Relaxed point defects in Zn3Ru4O12 (Im-3)

Each is one defect in a periodic cell, named by the atoms that it adds and removes. Nearby atoms may have rearranged, and its site needn't be the most stable one. Unless it was free, the lattice is the bulk crystal's, which may come from another functional.

One O vacancy (O47Ru16Zn12, net moment 38 μB), relaxed in r2SCAN:
75
Lattice="7.4338 7.4338 0 0 -7.4338 7.4338 7.4338 0 -7.4338" pbc="T T T"
O 11.15 5.105 -6.011
Ru 9.442 1.873 -5.597
Ru 13.004 5.59 -5.56
O 7.434 -1.205 -5.177
O 8.813 3.657 -5.134
O 5.131 -1.413 -3.707
O 9.737 -1.413 -3.707
Zn 7.434 -0.018 -3.686
O 5.203 1.355 -3.745
O 9.665 1.355 -3.745
O 12.513 1.418 -3.715
O 9.746 6.027 -3.713
Zn 3.725 -0.01 -3.645
Zn 11.142 -0.01 -3.645
O 7.434 1.463 -2.486
O 6.024 -3.724 -2.297
O 8.843 -3.724 -2.297
O 7.434 -1.431 -2.296
O 8.863 3.726 -2.325
Ru 5.581 1.869 -1.87
Ru 9.287 1.869 -1.87
Ru 9.287 5.581 -1.858
Ru 5.591 -1.876 -1.848
Ru 9.277 -1.876 -1.848
Ru 12.998 1.859 -1.847
O 3.721 -2.265 -1.386
O 11.147 -2.265 -1.386
O 2.332 0.001 -1.422
O 5.147 0.008 -1.422
O 9.72 0.008 -1.422
O 12.535 0.001 -1.422
O 11.154 2.325 -1.401
O 6.047 -5.18 0.02
O 8.82 -5.18 0.02
O 6.034 -2.333 0.012
O 8.834 -2.333 0.012
Zn 3.748 -0.089 -0.028
Zn 11.12 -0.089 -0.028
O 6.038 2.308 -0.008
O 8.829 2.308 -0.008
Zn 3.832 3.759 -0.039
Zn 11.036 3.759 -0.039
O 6.003 5.104 0.007
O 8.865 5.104 0.007
Zn 7.434 -3.746 0.079
Zn 7.434 3.722 0.101
O 3.718 -2.329 1.423
O 2.352 -0.003 1.386
O 5.137 -0.013 1.4
O 9.73 -0.013 1.4
O 12.516 -0.003 1.386
O 3.767 2.364 1.368
O 11.101 2.364 1.368
Ru 5.425 -5.561 1.837
Ru 5.571 -1.875 1.865
Ru 9.297 -1.875 1.865
Ru 1.864 -1.844 1.874
Ru 5.592 1.838 1.861
Ru 9.276 1.838 1.861
O 6.054 -3.777 2.299
O 7.434 1.381 2.339
O 6.073 3.731 2.301
O 8.795 3.731 2.301
O 7.434 -1.468 2.361
O 2.355 -6.016 3.719
Zn 7.434 -3.671 3.737
O 5.122 -1.407 3.72
Zn 7.434 -0.017 3.727
Zn 7.434 3.624 3.738
O 6.005 -3.708 5.108
O 7.434 -1.404 5.136
O 7.434 1.426 5.093
Ru 1.869 -5.575 5.587
Ru 5.581 -1.852 5.576
O 3.713 -5.109 6.033
